Relaxed structures: Cu(111) on Ga2O3(01−12) (corundum structure)

The metal film is strained to fit the substrate, and the learned potential PET-MAD placed it. DFT then relaxed the substrate's upper half and the film's two nearest planes, with the rest of the film rigid.

The interface (56 Cu, 36 Ga and 54 O atoms), relaxed in r2SCAN+rVV10:
146
Lattice="4.9745 0 0 0 15.9329 0 0 0 28.5651" pbc="T T F"
O 0.739 1.563 5.5
O 1.745 4.218 5.5
O 0.739 6.874 5.5
O 1.745 9.529 5.5
O 0.739 12.185 5.5
O 1.745 14.84 5.5
Ga 2.321 0.678 5.912
Ga 0.163 3.334 5.912
Ga 2.321 5.989 5.912
Ga 0.163 8.645 5.912
Ga 2.321 11.3 5.912
Ga 0.163 13.956 5.912
O 3.449 2.147 6.481
O 4.01 4.802 6.48
O 3.449 7.458 6.481
O 4.01 10.113 6.48
O 3.449 12.769 6.481
O 4.01 15.424 6.48
Ga 4.936 0.983 7.292
Ga 2.523 3.638 7.292
Ga 4.936 6.294 7.292
Ga 2.523 8.949 7.292
Ga 4.936 11.605 7.292
Ga 2.523 14.26 7.292
O 1.711 0.244 7.727
O 0.774 2.899 7.727
O 1.711 5.555 7.727
O 0.774 8.21 7.727
O 1.711 10.866 7.727
O 0.774 13.521 7.727
O 4.207 1.14 9.079
O 3.253 3.795 9.079
O 4.207 6.451 9.079
O 3.253 9.106 9.079
O 4.207 11.761 9.079
O 3.253 14.417 9.079
Ga 2.483 0.375 9.455
Ga 0.002 3.031 9.455
Ga 2.483 5.686 9.455
Ga 0.002 8.342 9.455
Ga 2.483 10.997 9.455
Ga 0.002 13.653 9.455
O 1.51 1.841 10.206
O 0.977 4.496 10.206
O 1.51 7.152 10.206
O 0.977 9.807 10.206
O 1.51 12.463 10.206
O 0.977 15.118 10.206
Ga 2.489 8.617 10.944
Ga 4.973 11.273 10.947
Ga 0.001 0.651 10.973
Ga 2.489 3.304 10.964
Ga 4.971 5.96 10.953
Ga 2.487 13.932 10.955
O 4.218 2.54 11.319
O 3.242 5.196 11.31
O 4.215 7.855 11.302
O 3.247 10.514 11.3
O 4.213 13.17 11.305
O 3.244 15.827 11.32
O 1.743 3.445 12.73
O 0.742 6.107 12.706
O 1.744 8.761 12.692
O 0.743 11.418 12.696
O 1.741 14.074 12.712
O 0.742 0.8 12.753
Ga 2.472 0.038 13.091
Ga 0.016 2.681 13.087
Ga 2.471 5.363 13.07
Ga 0.013 8.019 13.058
Ga 2.472 10.67 13.054
Ga 0.014 13.321 13.062
O 3.99 9.469 13.848
O 3.47 1.494 13.895
O 4.001 4.151 13.858
O 3.47 6.816 13.853
O 3.474 12.114 13.858
O 3.991 14.764 13.866
Ga 2.484 3.025 14.599
Ga 0.01 5.675 14.582
Ga 2.467 8.329 14.56
Ga 0.015 10.97 14.582
Ga 2.478 13.607 14.581
Ga 4.958 0.332 14.672
O 1.727 4.877 14.905
O 0.769 7.514 14.875
O 1.714 10.142 14.861
O 0.783 12.779 14.876
O 1.712 15.439 14.931
O 0.779 2.227 14.989
Cu 0.128 3.369 16.778
Cu 1.609 5.592 16.85
Cu 0.495 7.907 16.835
Cu 1.204 1.145 16.93
Cu 3.687 1.1 16.924
Cu 1.943 10.219 16.852
Cu 0.803 12.529 16.88
Cu 3.322 12.507 16.93
Cu 2.268 14.815 16.863
Cu 4.704 14.8 16.938
Cu 4.065 5.621 16.986
Cu 3.03 7.909 17.014
Cu 4.387 10.208 16.983
Cu 2.7 3.344 17.064
Cu 4.88 1.975 18.921
Cu 1.323 4.218 18.913
Cu 0.29 6.515 18.909
Cu 2.736 6.465 18.943
Cu 1.686 8.791 18.901
Cu 3.096 11.046 18.933
Cu 0.639 11.077 18.907
Cu 4.534 13.331 18.936
Cu 2.03 13.35 18.891
Cu 0.967 15.618 18.916
Cu 3.447 15.595 18.941
Cu 2.381 1.909 18.962
Cu 3.851 4.224 18.973
Cu 4.207 8.766 18.954
Cu 2.189 0.503 20.948
Cu 4.676 0.503 20.948
Cu 1.123 2.779 20.948
Cu 3.61 2.779 20.948
Cu 0.057 5.055 20.948
Cu 2.544 5.055 20.948
Cu 1.478 7.331 20.948
Cu 3.965 7.331 20.948
Cu 0.412 9.607 20.948
Cu 2.899 9.607 20.948
Cu 1.833 11.884 20.948
Cu 4.321 11.884 20.948
Cu 0.768 14.16 20.948
Cu 3.255 14.16 20.948
Cu 1.004 1.262 23.004
Cu 3.492 1.262 23.004
Cu 2.426 3.538 23.004
Cu 4.913 3.538 23.004
Cu 1.36 5.814 23.004
Cu 3.847 5.814 23.004
Cu 0.294 8.09 23.004
Cu 2.781 8.09 23.004
Cu 1.715 10.366 23.004
Cu 4.202 10.366 23.004
Cu 0.649 12.642 23.004
Cu 3.136 12.642 23.004
Cu 2.07 14.918 23.004
Cu 4.558 14.918 23.004

The substrate's slab alone (36 Ga and 54 O atoms), relaxed in r2SCAN+rVV10:
90
Lattice="4.9745 0 0 0 15.9329 0 0 0 28.5651" pbc="T T F"
O 0.739 1.563 5.5
O 1.745 4.218 5.5
O 0.739 6.874 5.5
O 1.745 9.529 5.5
O 0.739 12.185 5.5
O 1.745 14.84 5.5
Ga 2.321 0.678 5.912
Ga 0.163 3.334 5.912
Ga 2.321 5.989 5.912
Ga 0.163 8.645 5.912
Ga 2.321 11.3 5.912
Ga 0.163 13.956 5.912
O 3.449 2.147 6.481
O 4.01 4.802 6.48
O 3.449 7.458 6.481
O 4.01 10.113 6.48
O 3.449 12.769 6.481
O 4.01 15.424 6.48
Ga 4.936 0.983 7.292
Ga 2.523 3.638 7.292
Ga 4.936 6.294 7.292
Ga 2.523 8.949 7.292
Ga 4.936 11.605 7.292
Ga 2.523 14.26 7.292
O 1.711 0.244 7.727
O 0.774 2.899 7.727
O 1.711 5.555 7.727
O 0.774 8.21 7.727
O 1.711 10.866 7.727
O 0.774 13.521 7.727
O 4.207 1.14 9.079
O 3.253 3.795 9.079
O 4.207 6.451 9.079
O 3.253 9.106 9.079
O 4.207 11.761 9.079
O 3.253 14.417 9.079
Ga 2.483 0.375 9.455
Ga 0.002 3.031 9.455
Ga 2.483 5.686 9.455
Ga 0.002 8.342 9.455
Ga 2.483 10.997 9.455
Ga 0.002 13.653 9.455
O 1.51 1.841 10.206
O 0.977 4.496 10.206
O 1.51 7.152 10.206
O 0.977 9.807 10.206
O 1.51 12.463 10.206
O 0.977 15.118 10.206
Ga 0.002 0.653 10.953
Ga 2.483 3.309 10.954
Ga 0.002 5.964 10.953
Ga 2.483 8.62 10.954
Ga 0.002 11.275 10.953
Ga 2.483 13.93 10.954
O 4.207 2.545 11.328
O 3.253 5.2 11.328
O 4.207 7.856 11.328
O 3.253 10.511 11.328
O 4.207 13.167 11.328
O 3.253 15.822 11.328
O 0.773 0.785 12.68
O 1.711 3.44 12.68
O 0.773 6.096 12.68
O 1.711 8.751 12.68
O 0.773 11.406 12.68
O 1.711 14.062 12.68
Ga 2.522 0.047 13.114
Ga 4.935 2.702 13.114
Ga 2.522 5.358 13.114
Ga 4.935 8.013 13.114
Ga 2.522 10.669 13.114
Ga 4.935 13.324 13.114
O 3.448 1.538 13.925
O 4.009 4.193 13.926
O 3.448 6.849 13.925
O 4.009 9.504 13.926
O 3.448 12.159 13.925
O 4.009 14.815 13.926
Ga 0.162 0.352 14.493
Ga 2.321 3.007 14.493
Ga 0.162 5.663 14.493
Ga 2.321 8.318 14.493
Ga 0.162 10.973 14.493
Ga 2.321 13.629 14.493
O 0.737 2.124 14.905
O 1.745 4.779 14.905
O 0.737 7.435 14.905
O 1.745 10.09 14.905
O 0.737 12.746 14.905
O 1.745 15.401 14.905

The strained film alone (56 Cu atoms), relaxed in r2SCAN+rVV10:
56
Lattice="4.9745 0 0 0 15.9329 0 0 0 28.5651" pbc="T T F"
Cu 0.614 0.631 17.178
Cu 3.101 0.631 17.178
Cu 2.035 2.907 17.178
Cu 4.522 2.907 17.178
Cu 0.969 5.183 17.178
Cu 3.456 5.183 17.178
Cu 2.39 7.459 17.178
Cu 4.878 7.459 17.178
Cu 1.324 9.736 17.178
Cu 3.812 9.736 17.178
Cu 0.258 12.012 17.178
Cu 2.746 12.012 17.178
Cu 1.68 14.288 17.178
Cu 4.167 14.288 17.178
Cu 1.802 1.476 19.191
Cu 4.289 1.476 19.191
Cu 0.736 3.752 19.191
Cu 3.223 3.752 19.191
Cu 2.157 6.028 19.191
Cu 4.644 6.028 19.191
Cu 1.091 8.304 19.191
Cu 3.578 8.304 19.191
Cu 0.025 10.58 19.191
Cu 2.512 10.58 19.191
Cu 1.446 12.856 19.191
Cu 3.934 12.856 19.191
Cu 0.38 15.132 19.191
Cu 2.868 15.132 19.191
Cu 1.571 0.044 21.216
Cu 4.058 0.044 21.216
Cu 0.505 2.32 21.216
Cu 2.993 2.32 21.216
Cu 1.927 4.596 21.216
Cu 4.414 4.596 21.216
Cu 0.861 6.872 21.216
Cu 3.348 6.872 21.216
Cu 2.282 9.148 21.216
Cu 4.769 9.148 21.216
Cu 1.216 11.424 21.216
Cu 3.703 11.424 21.216
Cu 0.15 13.7 21.216
Cu 2.637 13.7 21.216
Cu 0.387 0.802 23.272
Cu 2.874 0.802 23.272
Cu 1.808 3.079 23.272
Cu 4.295 3.079 23.272
Cu 0.742 5.355 23.272
Cu 3.229 5.355 23.272
Cu 2.163 7.631 23.272
Cu 4.651 7.631 23.272
Cu 1.097 9.907 23.272
Cu 3.585 9.907 23.272
Cu 0.032 12.183 23.272
Cu 2.519 12.183 23.272
Cu 1.453 14.459 23.272
Cu 3.94 14.459 23.272
